Relaxed point defects in Cu2CdGeTe2S2 (C2)

Each is one defect in a periodic cell, named by the atoms that it adds and removes. Nearby atoms may have rearranged, and its site needn't be the most stable one. Unless it was free, the lattice is the bulk crystal's, which may come from another functional.

One S vacancy (Cd6Cu12Ge6S11Te12, charge -2), loosely relaxed in r2SCAN:
47
Lattice="3.6877 -8.7462 5.2422 3.6877 8.7462 5.2422 -5.1286 0 10.4912" pbc="T T T"
Cd 0.86 2.109 1.526
Cu 1.338 -2.991 3.75
Cu 1.552 3.223 3.854
Te -0.494 -1.272 4.445
Cd 3.618 -0.159 5.226
Cd 3.681 5.793 5.327
Te 1.822 -4.416 5.88
Te 1.521 1.637 5.856
Cu -0.299 -0.049 6.722
S 4.26 -1.527 7.308
S -2.006 1.407 7.282
S 4.281 4.324 7.338
Ge 2.395 -8.249 7.717
Ge 2.352 -2.753 7.757
Ge 2.369 3.141 7.846
S 0.492 -1.502 8.323
S 0.449 4.321 8.372
Cu -1.347 2.976 8.843
Cu -1.258 -2.871 8.879
Cu 5.043 -0.02 8.854
Te 3.122 -4.263 9.764
Te -3.047 -1.211 9.784
Te 3.26 1.643 9.775
Cd 0.996 -6.04 10.398
Cd 1.235 -0.196 10.421
Cd 1.147 5.741 10.429
Te -1.015 -4.19 11.124
Te 5.206 -1.303 11.137
Te -0.795 1.659 11.054
Cu 3.447 -2.964 12.017
Cu -2.439 -0.009 11.968
Cu 3.519 2.976 12.039
S 1.689 -1.566 12.544
S 1.771 4.365 12.544
Ge -0.275 -8.46 13.061
Ge -0.187 -2.756 13.142
Ge -0.121 3.183 13.083
S -2.095 -1.514 13.603
S 3.977 1.366 13.607
S -1.925 4.513 13.615
Cu 2.303 -0.063 14.139
Te 0.427 -4.375 15.072
Te 0.576 1.64 15.063
Te 2.668 -1.323 16.357
Cu 0.851 -2.94 17.182
Cu 0.904 2.899 17.344
S 1.611 1.446 18.931

One S vacancy (Cd6Cu12Ge6S11Te12, charge -1, atomic moments summing to 0.7 μB), relaxed in r2SCAN:
47
Lattice="3.6877 -8.7462 5.2422 3.6877 8.7462 5.2422 -5.1286 0 10.4912" pbc="T T T"
Cu 1.326 -2.979 3.729
Cu 1.544 3.264 3.896
Te -0.477 -1.257 4.446
Cd 3.65 -0.146 5.226
Cd 3.662 5.756 5.314
Te 1.818 -4.381 5.872
Te 1.54 1.632 5.859
Cd 4.402 -6.562 6.695
Cu -0.292 -0.031 6.732
S 4.28 -1.514 7.31
S -2.009 1.403 7.29
S 4.282 4.309 7.34
Ge 2.447 -8.335 7.693
Ge 2.361 -2.721 7.749
Ge 2.369 3.136 7.848
S 0.485 -1.501 8.319
S 0.452 4.314 8.383
Cu -1.342 2.975 8.835
Cu -1.248 -2.887 8.883
Cu 5.043 -0.004 8.866
Te 3.116 -4.236 9.757
Te -3.073 -1.243 9.779
Te 3.214 1.618 9.785
Cd 1.014 -6.036 10.414
Cd 1.143 5.745 10.434
Cd 1.166 -0.204 10.45
Te -1.018 -4.204 11.129
Te 5.197 -1.318 11.136
Te -0.898 1.673 11.089
Cu 3.424 -2.983 12.034
Cu -2.467 -0.07 11.959
Cu 3.539 2.971 12.019
S 1.783 4.36 12.532
S 1.694 -1.566 12.579
Ge -0.277 -8.456 13.075
Ge -0.193 -2.775 13.148
Ge -0.107 3.185 13.087
S -2.085 -1.529 13.624
S 4.091 1.375 13.575
S -1.937 4.491 13.582
Cu 2.372 -0.021 14.113
Te 0.444 -4.382 15.083
Te 0.611 1.639 15.052
Te 2.685 -1.296 16.353
Cu 0.867 -2.921 17.161
Cu 0.906 2.886 17.351
S 1.618 1.454 18.957

One Te vacancy (Cd6Cu12Ge6S12Te11, charge -2), loosely relaxed in r2SCAN:
47
Lattice="3.6877 -8.7462 5.2422 3.6877 8.7462 5.2422 -5.1286 0 10.4912" pbc="T T T"
S 0.746 1.515 2.116
Cu 1.796 2.783 3.565
Cu 1.289 -2.884 3.675
Te -0.517 -1.203 4.435
Cd 3.471 -0.094 5.227
Cd 3.645 -5.951 5.328
Cd 3.617 5.709 5.333
Te 1.65 -4.131 5.914
Te 1.419 1.802 5.862
Cu -0.179 -0.063 6.772
S 4.209 -1.495 7.189
S 4.361 4.31 7.346
S -1.938 1.347 7.411
Ge 2.439 3.155 7.866
Ge 2.588 -2.952 8.206
S 0.578 -1.541 8.324
S 0.528 4.298 8.532
Cu 4.986 -0.035 8.791
Cu -1.19 -2.846 8.913
Cu -1.238 2.886 8.94
Te 3.284 1.62 9.805
Te -3.053 -1.307 9.893
Cd 1.207 -0.218 10.362
Cd 1.248 5.771 10.544
Cd 0.786 -6.357 10.587
Te 4.821 -1.925 10.641
Te -0.851 -4.183 11.15
Te -0.851 1.591 11.143
Cu 3.532 3.018 12.013
Cu -2.703 0.089 12.085
Cu 3.509 -2.743 12.578
S 1.699 -1.458 12.62
S 1.788 4.364 12.625
Ge 6.014 0.182 12.678
Ge -0.102 3.171 13.078
Ge -0.187 -8.562 13.185
Ge -0.167 -2.669 13.171
S -2.094 -1.503 13.591
S 4.127 1.489 13.587
S -1.949 4.437 13.585
Cu 2.448 0.061 14.165
Te 0.674 -4.229 15.074
Te 0.556 1.625 15.075
Te 2.735 -1.268 16.401
Cu 0.868 -2.857 17.284
Cu 1.007 2.915 17.31
S 1.625 1.391 18.917

One Te vacancy (Cd6Cu12Ge6S12Te11, charge -1, atomic moments summing to 0.7 μB), loosely relaxed in r2SCAN:
47
Lattice="3.6877 -8.7462 5.2422 3.6877 8.7462 5.2422 -5.1286 0 10.4912" pbc="T T T"
S 0.674 1.419 2.007
Cu 1.684 2.67 3.519
Cu 1.352 -2.918 3.691
Te -0.459 -1.294 4.554
Cd 3.622 -5.925 5.238
Cd 3.532 -0.139 5.28
Cd 3.661 5.668 5.261
Te 1.439 1.745 5.859
Te 1.663 -4.133 5.98
Cu -0.159 -0.077 6.831
S 4.227 -1.526 7.28
S 4.358 4.333 7.337
S -1.919 1.337 7.381
Ge 2.356 -8.545 7.744
Ge 2.434 3.171 7.828
Ge 2.578 -2.948 8.27
S 0.587 -1.565 8.364
S 0.515 4.327 8.431
Cu 4.983 -0.005 8.788
Cu -1.197 -2.879 8.863
Cu -1.227 2.903 8.894
Te -3.036 -1.328 9.838
Te 3.247 1.648 9.776
Cd 1.157 -0.158 10.365
Cd 1.181 5.718 10.521
Cd 0.808 -6.306 10.59
Te 5.137 -1.483 10.949
Te -0.876 -4.175 11.118
Te -0.913 1.62 11.128
Cu -2.714 0.032 12.049
Cu 3.508 3.013 11.992
Cu 3.549 -2.67 12.498
S 1.704 -1.44 12.573
S 1.745 4.333 12.599
Ge -0.151 -2.666 13.139
Ge -0.157 3.156 13.087
Ge -0.182 -8.559 13.153
S -2.07 -1.502 13.604
S 4.099 1.499 13.588
S -2.071 4.373 13.603
Cu 2.44 0.043 14.161
Te 0.681 -4.219 15.046
Te 0.562 1.611 15.06
Te 2.724 -1.291 16.393
Cu 0.859 -2.888 17.286
Cu 0.98 2.928 17.268
S 1.627 1.406 18.868

One Cu vacancy (Cd6Cu11Ge6S12Te12, charge -1), relaxed in r2SCAN:
47
Lattice="3.6877 -8.7462 5.2422 3.6877 8.7462 5.2422 -5.1286 0 10.4912" pbc="T T T"
S 0.566 1.433 2.091
Cu 1.387 -2.93 3.636
Cu 1.317 2.92 3.638
Te -0.452 -1.294 4.528
Cd 3.674 -5.983 5.247
Te 1.567 -4.202 5.907
Te 1.61 1.605 5.892
Cu -0.2 -0.02 6.799
S 4.295 -1.508 7.316
S -1.938 1.4 7.313
S 4.313 4.316 7.326
Ge 2.409 -8.468 7.849
Ge 2.421 3.123 7.847
Ge 2.397 -2.683 7.862
S 0.499 -1.507 8.395
S 0.51 4.273 8.4
Cu -1.305 -2.875 8.911
Cu 5.026 -0.011 8.891
Cu -1.167 2.794 8.986
Te 3.227 -4.194 9.818
Te 3.216 1.608 9.818
Te -2.981 -1.181 9.863
Cd 1.128 -5.969 10.47
Cd 1.049 -0.106 10.515
Cd 1.145 5.695 10.473
Te -0.958 -4.225 11.153
Te 5.291 -1.298 11.164
Te -1.114 1.529 11.248
Cu 3.491 -2.936 12.093
Cu 3.468 2.905 12.078
S 1.73 -1.544 12.576
S 1.735 4.336 12.583
Ge -0.131 -8.549 13.097
Ge -0.151 -2.741 13.146
Ge -0.169 3.127 13.063
S -1.999 -1.567 13.6
S 4.161 1.392 13.642
S -2.037 4.333 13.668
Cu 2.414 -0.02 14.129
Te 0.643 1.629 15.046
Te 0.701 -4.272 15.071
Cd -1.437 -0.183 15.656
Cd -1.35 5.758 15.72
Te 2.706 -1.309 16.385
Cu 0.905 -2.94 17.323
Cu 0.923 2.904 17.306
S 1.648 1.389 18.86

One Cd vacancy (Cd5Cu12Ge6S12Te12, charge -2), relaxed in r2SCAN:
47
Lattice="3.6877 -8.7462 5.2422 3.6877 8.7462 5.2422 -5.1286 0 10.4912" pbc="T T T"
S 0.6 1.445 2.045
Cu 1.309 2.898 3.626
Cu 1.389 -2.989 3.727
Te -0.436 -1.343 4.582
Te 1.821 -4.33 5.908
Te 1.587 1.629 5.908
Cu -0.22 -0.012 6.82
S 4.291 -1.516 7.343
S -1.975 1.396 7.328
S 4.314 4.314 7.341
Ge 2.371 -2.718 7.803
Ge 2.499 -8.487 7.876
Ge 2.403 3.139 7.88
S 0.509 -1.498 8.407
S 0.466 4.293 8.405
Cu -1.242 -2.917 8.892
Cu 5.074 0.002 8.872
Cu -1.352 2.968 8.91
Te 3.215 -4.183 9.81
Te -3.046 -1.277 9.785
Te 3.255 1.624 9.822
Cd 1.127 -5.957 10.488
Cd 1.123 -0.098 10.485
Cd 1.125 5.676 10.487
Te -1.009 1.624 11.15
Te -0.965 -4.187 11.162
Te 5.294 -1.28 11.18
Cu 3.489 -2.92 12.079
Cu -2.833 -0.002 12.1
Cu 3.603 2.963 12.063
S 1.742 -1.497 12.562
S 1.783 4.294 12.568
Ge -0.248 -8.483 13.09
Ge -0.152 3.14 13.088
Ge -0.12 -2.715 13.164
S -2.041 -1.515 13.628
S 4.229 1.394 13.646
S -2.062 4.318 13.631
Cu 2.469 -0.007 14.147
Te 0.431 -4.326 15.056
Te 0.664 1.632 15.061
Cd -1.438 -0.152 15.732
Cd -1.437 5.697 15.733
Te 2.684 -1.344 16.386
Cu 0.855 -2.993 17.239
Cu 0.944 2.888 17.347
S 1.65 1.442 18.934

One Ge vacancy (Cd6Cu12Ge5S12Te12, charge -4), loosely relaxed in r2SCAN:
47
Lattice="3.6877 -8.7462 5.2422 3.6877 8.7462 5.2422 -5.1286 0 10.4912" pbc="T T T"
S 0.72 1.341 2.193
Cu 1.385 2.915 3.625
Cu 1.225 -2.844 3.74
Te -0.547 -1.133 4.408
Cd 3.571 -0.169 5.25
Cd 3.514 5.812 5.276
Cd 3.709 -6.158 5.471
Te 1.607 -4.257 5.899
Te 1.521 1.619 5.935
Cu -0.25 -0.124 6.738
S 4.286 -1.524 7.334
S -1.946 1.398 7.311
S 4.32 4.371 7.339
Ge 2.408 -2.754 7.862
Ge 2.409 3.168 7.859
S 0.532 -1.523 8.398
S 0.501 4.368 8.396
Cu -1.227 -2.924 8.913
Cu -1.217 2.914 8.883
Cu 5.061 -0.12 8.993
Te 3.201 -4.261 9.823
Te -3.019 -1.299 9.814
Te 3.293 1.624 9.787
Cd 1.099 -6.157 10.255
Cd 1.248 -0.168 10.484
Cd 1.31 5.812 10.457
Te -0.872 1.598 11.129
Te -0.922 -4.263 11.152
Te 5.358 -1.133 11.32
Cu 3.593 -2.86 11.983
Cu -2.716 0.005 12.094
Cu 3.432 2.915 12.096
S 1.767 -1.551 12.591
S 1.706 4.353 12.572
Ge -0.158 -8.518 13.104
Ge -0.156 -2.711 13.107
Ge -0.157 3.147 13.109
S 4.094 1.343 13.531
S -2.075 -1.545 13.629
S -2.021 4.353 13.65
Cu 2.404 0.005 14.121
Te 0.605 -4.261 15.064
Te 0.56 1.6 15.089
Te 2.708 -1.304 16.396
Cu 0.914 -2.929 17.302
Cu 0.902 2.909 17.337
S 1.631 1.395 18.908

One Ge vacancy (Cd6Cu12Ge5S12Te12, charge -3, atomic moments summing to 0.8 μB), loosely relaxed in r2SCAN:
47
Lattice="3.6877 -8.7462 5.2422 3.6877 8.7462 5.2422 -5.1286 0 10.4912" pbc="T T T"
S 0.708 1.335 2.198
Cu 1.382 2.911 3.629
Cu 1.238 -2.859 3.717
Te -0.514 -1.144 4.403
Cd 3.587 -0.167 5.241
Cd 3.525 5.829 5.267
Cd 3.699 -6.153 5.46
Te 1.585 -4.238 5.905
Te 1.528 1.62 5.931
Cu -0.249 -0.127 6.735
S 4.292 -1.519 7.331
S -1.95 1.394 7.306
S 4.313 4.363 7.327
Ge 2.408 -2.727 7.862
Ge 2.408 3.158 7.864
S 0.526 -1.517 8.399
S 0.505 4.361 8.411
Cu -1.228 -2.925 8.913
Cu -1.214 2.908 8.881
Cu 5.061 -0.126 8.996
Te 3.214 -4.241 9.817
Te -3.015 -1.298 9.815
Te 3.285 1.62 9.797
Cd 1.104 -6.149 10.268
Cd 1.232 -0.171 10.497
Cd 1.284 5.835 10.463
Te -0.931 -4.267 11.147
Te -0.887 1.597 11.136
Te 5.339 -1.148 11.326
Cu 3.587 -2.877 12.005
Cu -2.727 0.015 12.095
Cu 3.433 2.91 12.102
S 1.759 -1.554 12.602
S 1.713 4.355 12.565
Ge -0.158 -8.519 13.107
Ge -0.151 -2.733 13.106
Ge -0.16 3.154 13.106
S 4.118 1.334 13.529
S -2.055 -1.549 13.62
S -2.03 4.354 13.65
Cu 2.418 0.023 14.12
Te 0.611 -4.271 15.067
Te 0.571 1.604 15.079
Te 2.7 -1.294 16.394
Cu 0.916 -2.93 17.295
Cu 0.897 2.907 17.338
S 1.632 1.392 18.913

One interstitial S atom (Cd6Cu12Ge6S13Te12, charge -2), loosely relaxed in r2SCAN:
49
Lattice="3.6877 -8.7462 5.2422 3.6877 8.7462 5.2422 -5.1286 0 10.4912" pbc="T T T"
S 0.468 1.449 2.188
Cu 1.346 -2.922 3.635
Cu 0.912 2.887 3.82
Te -0.447 -1.334 4.583
Cd 3.5 5.424 5.173
Te 1.781 -4.274 5.805
Te 1.532 1.609 5.945
Cu -0.245 -0.013 6.851
S 4.248 -1.528 7.23
S -1.949 1.502 7.174
S 4.284 4.289 7.355
Ge 2.353 -2.695 7.804
Ge 2.385 -8.632 7.867
Ge 2.386 3.128 7.878
S 0.418 -1.574 8.361
S 0.522 4.356 8.392
Cu -1.087 -3.275 8.629
Cu 5.1 -0.088 8.755
Cu -1.194 2.902 8.809
Te 3.223 1.42 9.657
Te 2.977 -4.1 9.884
Te -2.72 -0.635 10.054
Cd 0.925 -5.95 10.363
Cd 0.924 -0.073 10.46
Cd 1.182 5.622 10.601
Te 5.335 -1.33 11.086
Te -1.073 -4.145 11.164
Te -1.016 1.821 11.252
Cu 3.851 2.622 11.787
Cu 3.479 -2.834 12.115
S 2.162 3.99 12.238
Cu -2.762 0.268 12.473
S 1.71 -1.429 12.561
Ge -0.059 -8.49 13.109
Ge -0.144 -2.669 13.088
Ge -0.169 3.621 13.132
S 4.196 1.297 13.565
S -2.564 4.19 13.631
S -2.039 -1.481 13.689
S 0.269 5.703 14.064
Cu 2.39 0.005 14.21
Te 0.728 -4.204 15.001
Te 0.634 1.754 14.969
Cd -1.272 -6.077 15.671
Cd -1.389 0.007 15.708
Te 2.713 -1.325 16.404
Cu 0.833 -2.974 17.287
Cu 0.886 2.871 17.281
S 1.664 1.382 18.828

One interstitial S atom (Cd6Cu12Ge6S13Te12, charge -1, atomic moments summing to 0.8 μB), loosely relaxed in r2SCAN:
49
Lattice="3.6877 -8.7462 5.2422 3.6877 8.7462 5.2422 -5.1286 0 10.4912" pbc="T T T"
S 0.5 1.385 2.105
Cu 1.347 -2.922 3.635
Cu 0.955 2.819 3.75
Te -0.453 -1.324 4.574
Cd 3.347 5.365 5.249
Te 1.72 -4.259 5.826
Te 1.554 1.605 5.932
Cu -0.225 -0.004 6.839
S 4.266 -1.493 7.24
S -1.914 1.519 7.181
S 4.282 4.28 7.366
Ge 2.393 -2.69 7.783
Ge 2.376 -8.624 7.851
Ge 2.386 3.115 7.884
S 0.482 -1.554 8.35
S 0.518 4.335 8.383
Cu -1.235 -3.066 8.752
Cu 5.11 -0.057 8.78
Cu -1.198 2.89 8.856
Te 3.246 1.464 9.692
Te 3.038 -4.136 9.836
Te -2.56 -0.76 9.942
Cd 0.974 -5.942 10.369
Cd 1.017 -0.095 10.463
Cd 1.16 5.645 10.544
Te 5.279 -1.32 11.092
Te -1.045 -4.173 11.18
Te -0.956 1.76 11.232
Cu 3.731 2.695 11.857
Cu 3.454 -2.885 12.089
Cu -2.756 0.165 12.326
S 2.095 4.12 12.334
S 1.723 -1.455 12.566
Ge -0.032 -8.469 13.066
Ge -0.139 -2.673 13.089
Ge -0.167 3.577 13.178
S 4.198 1.319 13.58
S -2.551 4.177 13.579
S -2.034 -1.497 13.679
S 0.096 5.733 14.149
Cu 2.416 -0.007 14.2
Te 0.716 -4.202 15.002
Te 0.662 1.748 14.99
Cd -1.321 -6.008 15.679
Cd -1.383 -0.005 15.684
Te 2.709 -1.319 16.411
Cu 0.81 -2.96 17.274
Cu 0.892 2.868 17.314
S 1.703 1.378 18.854

One interstitial Te atom (Cd6Cu12Ge6S12Te13, charge -2), loosely relaxed in r2SCAN:
49
Lattice="3.6877 -8.7462 5.2422 3.6877 8.7462 5.2422 -5.1286 0 10.4912" pbc="T T T"
S 0.357 1.337 2.228
S 2.193 4.941 3.541
Cu 0.966 3.058 3.641
Cu 1.308 -2.913 3.679
Te -0.588 -1.392 4.576
Cd 3.608 0.05 5.131
Te 1.621 -4.333 5.816
Te 1.494 1.713 5.824
Cu -0.23 0.021 6.72
S 4.131 -1.374 7.2
S -1.985 1.448 7.173
S 4.332 4.311 7.339
Ge 2.38 -2.734 7.716
Ge 2.422 3.147 7.799
S 0.532 -1.509 8.234
S 0.574 4.426 8.239
Cu -1.139 2.918 8.674
Cu 5.081 -0.068 8.81
Cu -1.143 -2.901 8.929
Te 3.324 1.555 9.698
Te 2.734 -4.21 9.833
Te -2.806 -1.099 9.941
Cd 0.729 -6.069 10.392
Cd 1.354 -0.59 10.455
Te 0.054 1.834 10.64
Cd 1.136 5.419 10.569
Te 5.41 -1.421 11.01
Te -1.117 -4.15 11.245
Cu 3.497 -2.865 11.898
Cu 3.523 2.767 11.969
Cu -2.954 -0.066 12.321
Te -1.835 2.445 12.501
S 1.762 -1.623 12.715
S 1.945 4.255 12.664
Ge -0.065 -8.545 13.131
Ge 5.891 0.054 13.076
Ge -0.11 -2.846 13.278
S 4.046 1.268 13.57
S -2.023 -1.577 13.719
Ge 0.03 3.764 13.93
Cu 2.446 -0.176 14.291
Te 0.777 1.539 15.196
Te 0.789 -4.364 15.255
Cd -1.092 5.633 15.599
Cd -1.381 -6.071 15.786
Te 2.803 -1.449 16.504
Cu 0.783 -2.759 17.33
Cu 0.92 2.825 17.418
S 1.719 1.337 18.934

One interstitial Te atom (Cd6Cu12Ge6S12Te13, charge -1, atomic moments summing to 0.7 μB), relaxed in r2SCAN:
49
Lattice="3.6877 -8.7462 5.2422 3.6877 8.7462 5.2422 -5.1286 0 10.4912" pbc="T T T"
S 0.357 1.324 2.215
S 2.191 4.828 3.512
Cu 1.304 -2.931 3.691
Cu 0.961 2.982 3.687
Te -0.585 -1.4 4.584
Cd 3.723 -6.051 5.295
Te 1.566 -4.343 5.844
Te 1.498 1.668 5.863
Cu -0.242 -0.011 6.747
S 4.14 -1.353 7.19
S -1.975 1.422 7.201
S 4.352 4.325 7.322
Ge 2.381 -2.704 7.675
Ge 2.439 3.167 7.783
S 0.586 4.44 8.22
S 0.529 -1.53 8.254
Cu -1.126 2.928 8.663
Cu 5.083 -0.041 8.794
Cu -1.158 -2.909 8.948
Te 3.348 1.592 9.687
Te 2.844 -4.154 9.802
Te -2.812 -1.101 9.934
Cd 0.859 -6.073 10.403
Cd 1.365 -0.599 10.455
Te 0.139 1.824 10.585
Cd 1.102 5.446 10.559
Te 5.4 -1.35 11.035
Te -1.023 -4.186 11.23
Cu 3.514 -2.835 11.901
Cu 3.451 2.77 12.014
Cu -2.948 -0.083 12.318
Te -1.793 2.341 12.403
S 1.761 -1.609 12.714
S 1.864 4.276 12.687
Ge -0.08 -8.548 13.138
Ge 5.895 0.071 13.114
Ge -0.106 -2.841 13.267
S 4.044 1.276 13.601
S -2.03 -1.601 13.721
Ge -0.078 3.758 13.897
Cu 2.42 -0.158 14.297
Te 0.779 -4.374 15.236
Te 0.766 1.588 15.189
Cd -1.5 0.053 15.585
Cd -1.147 5.686 15.645
Te 2.745 -1.437 16.515
Cu 0.746 -2.785 17.366
Cu 0.941 2.849 17.415
S 1.721 1.354 18.931

One interstitial Cu atom (Cd6Cu13Ge6S12Te12, charge +1), relaxed in r2SCAN:
49
Lattice="3.6877 -8.7462 5.2422 3.6877 8.7462 5.2422 -5.1286 0 10.4912" pbc="T T T"
S 0.604 1.39 2.057
Cu 1.325 -2.929 3.64
Cu 1.272 2.848 3.661
Te -0.437 -1.275 4.558
Cd 3.69 -0.179 5.263
Cd 3.632 5.697 5.325
Te 1.568 -4.211 5.894
Te 1.593 1.588 5.906
Cu -0.215 -0.01 6.837
S 4.33 -1.548 7.339
S -1.937 1.437 7.308
S 4.299 4.299 7.344
Ge 2.399 -8.528 7.848
Ge 2.403 -2.705 7.846
Ge 2.399 3.115 7.846
S 0.481 -1.548 8.37
S 0.499 4.299 8.352
Cu -1.322 -2.954 8.815
Cu 5.021 -0.004 8.872
Cu -1.239 2.912 8.881
Te 3.232 -4.218 9.791
Te -3.054 -1.269 9.78
Te 3.202 1.592 9.79
Cd 1.106 -0.172 10.445
Cd 1.167 5.702 10.362
Cd 1.107 -5.926 10.468
Te -1.018 -4.194 11.13
Te 5.236 -1.276 11.139
Te -1.014 1.57 11.109
Cu 3.478 -2.941 12.042
Cu 3.56 2.833 12.032
Cu -2.765 -0.002 12.147
S 1.727 -1.542 12.533
S 1.704 4.241 12.504
Cu -0.094 5.775 13.034
Ge -0.166 -8.416 13.098
Ge -0.168 -2.698 13.092
Ge -0.17 2.99 13.095
S -2.057 -1.529 13.648
S 4.191 1.384 13.649
S -2.033 4.253 13.681
Cu 2.419 0.006 14.015
Te 0.687 -4.193 15.048
Te 0.675 1.572 15.08
Cd -1.435 -5.92 15.737
Te 2.72 -1.253 16.4
Cu 0.912 2.909 17.313
Cu 1.018 -2.958 17.361
S 1.611 1.442 18.895

One interstitial Cd atom (Cd7Cu12Ge6S12Te12, charge +2), loosely relaxed in r2SCAN:
49
Lattice="3.6877 -8.7462 5.2422 3.6877 8.7462 5.2422 -5.1286 0 10.4912" pbc="T T T"
S 0.535 1.456 2.007
Cu 1.3 -2.883 3.607
Cu 1.195 3.023 3.623
Te -0.454 -1.249 4.521
Cd 3.677 5.746 5.253
Cd 3.604 -0.475 5.516
Te 1.598 -4.158 5.876
Te 1.576 1.578 5.942
Cu -0.267 -0.083 6.813
S -1.951 1.382 7.292
S 4.329 4.338 7.301
S 4.384 -1.635 7.508
Ge 2.352 -8.5 7.843
Ge 2.395 -2.744 7.905
Ge 2.444 3.187 7.864
S 0.566 -1.478 8.4
S 0.513 4.313 8.374
Cu -1.257 2.937 8.778
Cu -1.155 -2.872 8.897
Cu 5.041 0.02 8.935
Te -3.028 -1.303 9.734
Te 3.241 1.641 9.785
Te 3.154 -4.218 9.886
Cd 1.115 5.78 10.399
Cd 1.065 -5.995 10.477
Cd 1.167 -0.114 10.484
Te -0.999 -4.193 11.124
Te -0.935 1.685 11.085
Te 5.246 -1.287 11.16
Cu -2.893 -0.079 11.94
Cu 3.523 2.934 12.014
Cu 3.473 -2.904 12.108
S 1.886 4.46 12.494
S 1.734 -1.49 12.559
Ge 0.014 3.322 12.99
Ge -0.179 -8.498 13.065
Ge -0.133 -2.69 13.058
S -2.053 -1.503 13.626
S 4.162 1.432 13.603
S -2.007 4.343 13.632
Cd -1.972 1.361 13.899
Cu 2.455 -0.007 14.126
Te 0.67 -4.201 15.011
Te 0.686 1.682 14.984
Cd -1.467 -5.908 15.619
Te 2.685 -1.284 16.376
Cu 0.958 -2.98 17.282
Cu 0.91 2.91 17.274
S 1.616 1.411 18.833

One interstitial Cd atom (Cd7Cu12Ge6S12Te12, charge +1, atomic moments summing to 0.7 μB), loosely relaxed in r2SCAN:
49
Lattice="3.6877 -8.7462 5.2422 3.6877 8.7462 5.2422 -5.1286 0 10.4912" pbc="T T T"
S 0.516 1.411 2.021
Cu 1.334 -2.867 3.589
Cu 0.993 2.971 3.672
Te -0.441 -1.27 4.529
Cd 3.607 5.672 5.219
Cd 3.757 -0.319 5.439
Te 1.711 -4.156 5.832
Te 1.574 1.572 5.944
Cu -0.264 -0.076 6.811
S -1.969 1.362 7.287
S 4.317 4.336 7.31
S 4.34 -1.589 7.46
Ge 2.346 -8.559 7.848
Ge 2.381 -2.711 7.879
Ge 2.431 3.175 7.858
S 0.576 -1.436 8.412
S 0.509 4.307 8.38
Cu -1.26 2.911 8.777
Cu -1.139 -2.842 8.887
Cu 5.037 0.012 8.91
Te -3.06 -1.35 9.76
Te 3.258 1.636 9.783
Te 3.022 -4.19 9.898
Cd 1.18 5.708 10.448
Cd 0.974 -6.024 10.488
Cd 1.167 -0.1 10.524
Te -1.04 -4.172 11.137
Te 5.225 -1.298 11.144
Te -0.898 1.705 11.08
Cu -2.819 -0.018 11.922
Cu 3.708 2.889 11.997
Cu 3.465 -2.916 12.106
S 2.158 4.462 12.454
S 1.723 -1.507 12.573
Ge 0.077 3.536 12.995
Ge -0.178 -8.547 13.078
Ge -0.159 -2.688 13.076
S -2.035 -1.463 13.629
S 4.159 1.37 13.611
S -2.302 4.335 13.686
Cd -1.961 1.589 13.829
Cu 2.438 -0.053 14.171
Te 0.68 -4.213 14.998
Te 0.678 1.649 15.015
Cd -1.395 -5.959 15.625
Te 2.703 -1.365 16.402
Cu 0.875 -2.986 17.27
Cu 0.892 2.894 17.284
S 1.629 1.389 18.838

One interstitial Ge atom (Cd6Cu12Ge7S12Te12, charge +2), relaxed in r2SCAN:
49
Lattice="3.6877 -8.7462 5.2422 3.6877 8.7462 5.2422 -5.1286 0 10.4912" pbc="T T T"
S 0.587 1.357 2.101
Cu 1.354 -2.953 3.651
Cu 1.445 2.823 3.757
Te -0.438 -1.321 4.592
Cd 3.724 5.766 5.365
Te 1.586 -4.201 5.937
Te 1.576 1.579 5.966
Cu -0.275 -0.011 6.824
Ge 4.386 -4.48 7.186
S -1.985 1.4 7.325
S 4.328 4.287 7.348
S 4.248 -1.463 7.353
Ge 2.369 -8.567 7.908
Ge 2.276 -2.589 7.917
Ge 2.421 3.141 7.869
S 0.411 -1.441 8.438
S 0.511 4.298 8.396
Cu -1.271 -2.911 8.904
Cu 4.985 -0.016 8.917
Cu -1.187 2.85 8.884
Te -3.029 -1.266 9.817
Te 3.228 1.636 9.82
Te 3.17 -4.146 9.874
Cd 1.073 -5.998 10.486
Cd 1.106 -0.067 10.521
Cd 1.161 5.66 10.477
Te -0.993 -4.211 11.128
Te 5.258 -1.279 11.17
Te -1.023 1.64 11.173
Cu -2.774 -0.015 12.085
Cu 3.485 2.901 12.076
Cu 3.503 -2.886 12.158
S 1.735 -1.503 12.554
S 1.76 4.324 12.582
Ge -0.179 -2.66 13.036
Ge -0.155 -8.573 13.07
Ge -0.102 3.121 13.095
S -2.069 -1.525 13.629
S 4.195 1.399 13.635
S -1.956 4.363 13.729
Cu 2.45 -0.003 14.09
Te 0.669 -4.232 14.955
Te 0.676 1.607 15.038
Cd -1.439 -6.173 15.528
Cd -1.437 -0.123 15.68
Te 2.746 -1.311 16.335
Cu 0.974 -2.832 17.315
Cu 0.919 2.902 17.258
S 1.586 1.319 18.754
